Relaxed structures from a DFT study of ZnCl adsorbed on Ir(111)

They can include metastable forms and reference structures, such as a clean host or a free molecule. Learned potentials proposed many of the starting structures, and made any amorphous part.

A slab (ClIr96Zn), relaxed in rev-vdW-DF2 with the first 64 atoms held:
98
Lattice="10.9144 0 0 -5.4572 9.4522 0 0 0 27.5" pbc="T T F"
Ir 1.364 0.788 6
Ir 4.093 0.788 6
Ir 6.822 0.788 6
Ir 9.55 0.788 6
Ir 0 3.151 6
Ir 2.729 3.151 6
Ir 5.457 3.151 6
Ir 8.186 3.151 6
Ir -1.364 5.514 6
Ir 1.364 5.514 6
Ir 4.093 5.514 6
Ir 6.822 5.514 6
Ir -2.729 7.877 6
Ir 0 7.877 6
Ir 2.729 7.877 6
Ir 5.457 7.877 6
Ir 0 0 8.228
Ir 2.729 0 8.228
Ir 5.457 0 8.228
Ir 8.186 0 8.228
Ir -1.364 2.363 8.228
Ir 1.364 2.363 8.228
Ir 4.093 2.363 8.228
Ir 6.822 2.363 8.228
Ir -2.729 4.726 8.228
Ir 0 4.726 8.228
Ir 2.729 4.726 8.228
Ir 5.457 4.726 8.228
Ir -4.093 7.089 8.228
Ir -1.364 7.089 8.228
Ir 1.364 7.089 8.228
Ir 4.093 7.089 8.228
Ir 0 1.575 10.456
Ir 2.729 1.575 10.456
Ir 5.457 1.575 10.456
Ir 8.186 1.575 10.456
Ir -1.364 3.938 10.456
Ir 1.364 3.938 10.456
Ir 4.093 3.938 10.456
Ir 6.822 3.938 10.456
Ir -2.729 6.301 10.456
Ir 0 6.301 10.456
Ir 2.729 6.301 10.456
Ir 5.457 6.301 10.456
Ir -4.093 8.665 10.456
Ir -1.364 8.665 10.456
Ir 1.364 8.665 10.456
Ir 4.093 8.665 10.456
Ir 1.364 0.788 12.684
Ir 4.093 0.788 12.684
Ir 6.822 0.788 12.684
Ir 9.55 0.788 12.684
Ir 0 3.151 12.684
Ir 2.729 3.151 12.684
Ir 5.457 3.151 12.684
Ir 8.186 3.151 12.684
Ir -1.364 5.514 12.684
Ir 1.364 5.514 12.684
Ir 4.093 5.514 12.684
Ir 6.822 5.514 12.684
Ir -2.729 7.877 12.684
Ir 0 7.877 12.684
Ir 2.729 7.877 12.684
Ir 5.457 7.877 12.684
Ir 8.19 0.002 14.905
Ir -1.362 2.365 14.901
Ir 1.368 2.361 14.901
Ir 4.099 2.361 14.9
Ir 6.83 2.365 14.902
Ir -2.724 4.723 14.917
Ir 0 4.723 14.901
Ir 2.733 4.723 14.904
Ir 5.466 4.724 14.903
Ir -4.087 7.083 14.903
Ir -1.361 7.081 14.902
Ir 1.365 7.085 14.905
Ir 4.099 7.086 14.906
Ir -5.452 9.45 14.904
Ir -2.724 9.448 14.9
Ir 0.003 9.45 14.905
Ir 0.015 1.566 17.084
Ir 2.743 1.567 17.082
Ir 5.467 1.566 17.084
Ir 8.199 1.556 17.083
Ir -1.325 3.916 17.107
Ir 1.38 3.93 17.084
Ir 4.103 3.929 17.083
Ir 6.808 3.918 17.106
Ir -2.718 6.323 17.106
Ir 0.023 6.299 17.083
Ir 2.74 6.294 17.085
Ir 5.458 6.301 17.083
Ir -4.08 8.661 17.083
Ir -1.352 8.66 17.084
Ir 1.377 8.657 17.084
Ir 4.105 8.659 17.085
Zn -2.716 4.72 19.194
Cl -2.72 4.721 21.302

A slab (ClIr96Zn), relaxed in rev-vdW-DF2 with the first 64 atoms held:
98
Lattice="10.9144 0 0 -5.4572 9.4522 0 0 0 27.5" pbc="T T F"
Ir 1.364 0.788 6
Ir 4.093 0.788 6
Ir 6.822 0.788 6
Ir 9.55 0.788 6
Ir 0 3.151 6
Ir 2.729 3.151 6
Ir 5.457 3.151 6
Ir 8.186 3.151 6
Ir -1.364 5.514 6
Ir 1.364 5.514 6
Ir 4.093 5.514 6
Ir 6.822 5.514 6
Ir -2.729 7.877 6
Ir 0 7.877 6
Ir 2.729 7.877 6
Ir 5.457 7.877 6
Ir 0 0 8.228
Ir 2.729 0 8.228
Ir 5.457 0 8.228
Ir 8.186 0 8.228
Ir -1.364 2.363 8.228
Ir 1.364 2.363 8.228
Ir 4.093 2.363 8.228
Ir 6.822 2.363 8.228
Ir -2.729 4.726 8.228
Ir 0 4.726 8.228
Ir 2.729 4.726 8.228
Ir 5.457 4.726 8.228
Ir -4.093 7.089 8.228
Ir -1.364 7.089 8.228
Ir 1.364 7.089 8.228
Ir 4.093 7.089 8.228
Ir 0 1.575 10.456
Ir 2.729 1.575 10.456
Ir 5.457 1.575 10.456
Ir 8.186 1.575 10.456
Ir -1.364 3.938 10.456
Ir 1.364 3.938 10.456
Ir 4.093 3.938 10.456
Ir 6.822 3.938 10.456
Ir -2.729 6.301 10.456
Ir 0 6.301 10.456
Ir 2.729 6.301 10.456
Ir 5.457 6.301 10.456
Ir -4.093 8.665 10.456
Ir -1.364 8.665 10.456
Ir 1.364 8.665 10.456
Ir 4.093 8.665 10.456
Ir 1.364 0.788 12.684
Ir 4.093 0.788 12.684
Ir 6.822 0.788 12.684
Ir 9.55 0.788 12.684
Ir 0 3.151 12.684
Ir 2.729 3.151 12.684
Ir 5.457 3.151 12.684
Ir 8.186 3.151 12.684
Ir -1.364 5.514 12.684
Ir 1.364 5.514 12.684
Ir 4.093 5.514 12.684
Ir 6.822 5.514 12.684
Ir -2.729 7.877 12.684
Ir 0 7.877 12.684
Ir 2.729 7.877 12.684
Ir 5.457 7.877 12.684
Ir 0.009 0 14.908
Ir 2.73 -0.001 14.907
Ir -1.358 2.359 14.903
Ir 1.369 2.355 14.908
Ir 4.094 2.358 14.901
Ir 6.825 2.361 14.903
Ir -2.724 4.724 14.903
Ir 0.006 4.721 14.903
Ir 2.731 4.72 14.903
Ir 5.461 4.724 14.904
Ir -4.088 7.091 14.901
Ir -1.361 7.089 14.903
Ir 1.369 7.086 14.9
Ir 4.099 7.09 14.903
Ir 0.001 9.449 14.903
Ir 2.736 9.45 14.903
Ir -0.012 1.582 17.103
Ir 2.764 1.581 17.104
Ir 5.474 1.568 17.082
Ir 8.193 1.569 17.083
Ir -1.355 3.935 17.083
Ir 1.377 3.942 17.088
Ir 4.107 3.934 17.082
Ir 6.833 3.932 17.084
Ir -2.714 6.291 17.082
Ir 0.013 6.294 17.083
Ir 2.741 6.294 17.083
Ir 5.468 6.291 17.082
Ir -4.08 8.631 17.104
Ir -1.343 8.652 17.088
Ir 1.377 8.656 17.083
Ir 4.096 8.652 17.088
Zn 1.364 0.787 19.193
Cl 1.383 0.777 21.3

A slab (ClIr96Zn), relaxed in rev-vdW-DF2 with the first 64 atoms held:
98
Lattice="10.9144 0 0 -5.4572 9.4522 0 0 0 27.5" pbc="T T F"
Ir 1.364 0.788 6
Ir 4.093 0.788 6
Ir 6.822 0.788 6
Ir 9.55 0.788 6
Ir 0 3.151 6
Ir 2.729 3.151 6
Ir 5.457 3.151 6
Ir 8.186 3.151 6
Ir -1.364 5.514 6
Ir 1.364 5.514 6
Ir 4.093 5.514 6
Ir 6.822 5.514 6
Ir -2.729 7.877 6
Ir 0 7.877 6
Ir 2.729 7.877 6
Ir 5.457 7.877 6
Ir 0 0 8.228
Ir 2.729 0 8.228
Ir 5.457 0 8.228
Ir 8.186 0 8.228
Ir -1.364 2.363 8.228
Ir 1.364 2.363 8.228
Ir 4.093 2.363 8.228
Ir 6.822 2.363 8.228
Ir -2.729 4.726 8.228
Ir 0 4.726 8.228
Ir 2.729 4.726 8.228
Ir 5.457 4.726 8.228
Ir -4.093 7.089 8.228
Ir -1.364 7.089 8.228
Ir 1.364 7.089 8.228
Ir 4.093 7.089 8.228
Ir 0 1.575 10.456
Ir 2.729 1.575 10.456
Ir 5.457 1.575 10.456
Ir 8.186 1.575 10.456
Ir -1.364 3.938 10.456
Ir 1.364 3.938 10.456
Ir 4.093 3.938 10.456
Ir 6.822 3.938 10.456
Ir -2.729 6.301 10.456
Ir 0 6.301 10.456
Ir 2.729 6.301 10.456
Ir 5.457 6.301 10.456
Ir -4.093 8.665 10.456
Ir -1.364 8.665 10.456
Ir 1.364 8.665 10.456
Ir 4.093 8.665 10.456
Ir 1.364 0.788 12.684
Ir 4.093 0.788 12.684
Ir 6.822 0.788 12.684
Ir 9.55 0.788 12.684
Ir 0 3.151 12.684
Ir 2.729 3.151 12.684
Ir 5.457 3.151 12.684
Ir 8.186 3.151 12.684
Ir -1.364 5.514 12.684
Ir 1.364 5.514 12.684
Ir 4.093 5.514 12.684
Ir 6.822 5.514 12.684
Ir -2.729 7.877 12.684
Ir 0 7.877 12.684
Ir 2.729 7.877 12.684
Ir 5.457 7.877 12.684
Ir 1.368 2.361 14.904
Ir 4.097 2.361 14.903
Ir 6.827 2.357 14.903
Ir 9.552 2.357 14.903
Ir -2.724 4.723 14.9
Ir 0.006 4.727 14.903
Ir 2.734 4.728 14.901
Ir 5.461 4.726 14.903
Ir -4.091 7.086 14.903
Ir -1.356 7.087 14.903
Ir 1.373 7.089 14.908
Ir 4.094 7.088 14.907
Ir -2.725 9.45 14.903
Ir 0.006 9.448 14.903
Ir 2.734 9.444 14.908
Ir 5.458 9.447 14.901
Ir 0.014 1.571 17.083
Ir 2.74 1.569 17.084
Ir 5.467 1.572 17.083
Ir 8.199 1.579 17.088
Ir -1.352 3.931 17.084
Ir 1.376 3.928 17.083
Ir 4.108 3.928 17.083
Ir 6.835 3.931 17.083
Ir -2.715 6.293 17.083
Ir 0.004 6.289 17.088
Ir 2.742 6.268 17.104
Ir 5.479 6.289 17.089
Ir -4.076 8.657 17.083
Ir -1.357 8.658 17.083
Ir 1.352 8.671 17.103
Ir 4.129 8.669 17.104
Zn 2.729 7.877 19.193
Cl 2.739 7.871 21.301

A slab (ClIr96Zn), relaxed in rev-vdW-DF2 with the first 64 atoms held:
98
Lattice="10.9144 0 0 -5.4572 9.4522 0 0 0 27.5" pbc="T T F"
Ir 1.364 0.788 6
Ir 4.093 0.788 6
Ir 6.822 0.788 6
Ir 9.55 0.788 6
Ir 0 3.151 6
Ir 2.729 3.151 6
Ir 5.457 3.151 6
Ir 8.186 3.151 6
Ir -1.364 5.514 6
Ir 1.364 5.514 6
Ir 4.093 5.514 6
Ir 6.822 5.514 6
Ir -2.729 7.877 6
Ir 0 7.877 6
Ir 2.729 7.877 6
Ir 5.457 7.877 6
Ir 0 0 8.228
Ir 2.729 0 8.228
Ir 5.457 0 8.228
Ir 8.186 0 8.228
Ir -1.364 2.363 8.228
Ir 1.364 2.363 8.228
Ir 4.093 2.363 8.228
Ir 6.822 2.363 8.228
Ir -2.729 4.726 8.228
Ir 0 4.726 8.228
Ir 2.729 4.726 8.228
Ir 5.457 4.726 8.228
Ir -4.093 7.089 8.228
Ir -1.364 7.089 8.228
Ir 1.364 7.089 8.228
Ir 4.093 7.089 8.228
Ir 0 1.575 10.456
Ir 2.729 1.575 10.456
Ir 5.457 1.575 10.456
Ir 8.186 1.575 10.456
Ir -1.364 3.938 10.456
Ir 1.364 3.938 10.456
Ir 4.093 3.938 10.456
Ir 6.822 3.938 10.456
Ir -2.729 6.301 10.456
Ir 0 6.301 10.456
Ir 2.729 6.301 10.456
Ir 5.457 6.301 10.456
Ir -4.093 8.665 10.456
Ir -1.364 8.665 10.456
Ir 1.364 8.665 10.456
Ir 4.093 8.665 10.456
Ir 1.364 0.788 12.684
Ir 4.093 0.788 12.684
Ir 6.822 0.788 12.684
Ir 9.55 0.788 12.684
Ir 0 3.151 12.684
Ir 2.729 3.151 12.684
Ir 5.457 3.151 12.684
Ir 8.186 3.151 12.684
Ir -1.364 5.514 12.684
Ir 1.364 5.514 12.684
Ir 4.093 5.514 12.684
Ir 6.822 5.514 12.684
Ir -2.729 7.877 12.684
Ir 0 7.877 12.684
Ir 2.729 7.877 12.684
Ir 5.457 7.877 12.684
Ir 0.006 0.001 14.897
Ir -1.351 2.37 14.905
Ir 1.367 2.373 14.922
Ir 4.096 2.361 14.898
Ir 6.827 2.361 14.895
Ir -2.721 4.727 14.894
Ir 0.006 4.722 14.942
Ir 2.721 4.718 14.922
Ir 5.464 4.723 14.9
Ir -4.079 7.081 14.911
Ir -1.361 7.082 14.894
Ir 1.364 7.074 14.905
Ir 4.095 7.083 14.897
Ir -2.723 9.448 14.9
Ir 0.005 9.449 14.895
Ir 2.733 9.45 14.901
Ir 0.004 1.546 17.075
Ir 2.754 1.544 17.076
Ir 5.472 1.567 17.081
Ir 8.194 1.56 17.08
Ir -1.408 3.892 17.104
Ir 4.133 3.932 17.076
Ir 6.828 3.926 17.079
Ir -2.731 6.303 17.088
Ir 2.756 6.312 17.075
Ir 5.467 6.295 17.082
Ir 0.018 6.362 17.104
Ir -4.082 8.659 17.082
Ir -1.35 8.665 17.079
Ir 1.382 8.665 17.08
Ir 4.106 8.657 17.083
Ir 1.425 3.904 17.169
Zn -0.368 4.938 19.144
Cl 1.561 3.825 19.69
